Relaxed structures: ZrSeF2

One point defect at a time was put into ZrSeF2: Zr vacancy; Se interstitial. The perfect cell has 32 atoms. Its lattice was held, and the atoms relaxed.

ZrSeF2 (P4/mmm), relaxed in PBEsol (Quantum ESPRESSO):
{"group": "P4/mmm", "cell": {"a": 4.154, "c": 5.101}, "sites": [["F", "2e", 0, 0.5, 0.5], ["Se", "1c", 0.5, 0.5, 0], ["Zr", "1d", 0.5, 0.5, 0.5]]}

A neutral Zr vacancy in ZrSeF2 (P4/mmm), 32-atom cell, relaxed in PBEsol (Quantum ESPRESSO):
31
Lattice="8.3077 0 5.1011 0 8.3077 5.1011 0 -8.3077 5.1011" pbc="T T T"
F 2.055 -0.174 2.142
F 0.055 -2.066 2.582
Se 2.893 1.259 4.992
Se 2.128 5.443 5.021
Se 2.483 -1.071 5.089
Se 5.227 1.649 5.096
Se 6.255 -2.112 5.165
Se 2.116 -6.235 5.454
F 1.838 -3.543 6.711
F 7.717 2.156 6.745
F 4.343 -5.893 7.293
Zr 2.119 6.27 7.415
F 4.183 6.171 7.613
F 6.4 -4.206 7.704
F 4.195 -2.086 7.739
Zr 2.108 -1.969 7.7
F 0.015 -1.834 7.731
Zr 6.113 2.031 7.714
F 6.104 4.123 7.719
Zr 6.278 -2.132 7.789
F 6.119 -0.058 7.753
Zr 6.262 6.196 7.774
F 2.015 0.073 7.949
F 4.069 2.219 7.923
F 1.979 4.266 8.042
Zr 1.979 2.168 8.266
Se 6.967 1.955 10.143
Se 6.358 -2.194 10.269
Zr 6.173 2.039 12.548
F 6.123 -0.034 12.708
F 8.185 2.081 13.158

A neutral Se interstitial in ZrSeF2 (P4/mmm), 32-atom cell, relaxed in PBEsol (Quantum ESPRESSO):
33
Lattice="8.3077 0 5.1011 0 8.3077 5.1011 0 -8.3077 5.1011" pbc="T T T"
Zr 1.935 2.063 2.514
F 0.124 -2.088 2.577
F 2.067 -0.014 2.556
Se 1.88 -6.227 5.117
Se 2.105 -2.094 5.109
Se 1.882 2.04 5.117
Se 6.894 -0.871 5.158
Se 6.017 1.937 5.151
F 4.275 -2.094 7.534
Zr 2.181 -2.092 7.589
Zr 1.935 2.061 7.615
F 6.097 4.127 7.559
Zr 2.193 6.216 7.601
Zr 6.08 -6.259 7.724
F 4.007 -6.246 7.684
F 2.06 -4.169 7.676
F 0.112 -2.088 7.682
F 2.067 -0.014 7.676
F 4.007 2.071 7.686
Zr 6.08 2.077 7.724
F 8.157 2.063 7.685
F 2.06 4.137 7.657
Zr 6.338 -2.09 7.766
F 6.099 -4.206 7.856
F 6.092 0.024 7.856
F 4.279 6.214 7.87
Zr 6.351 6.218 7.97
Se 2.406 -2.094 10.214
Se 6.369 -2.09 10.246
Se 6.022 2.19 10.253
Se 6.894 5 10.26
F 6.091 -0.001 12.66
F 8.157 2.055 12.787
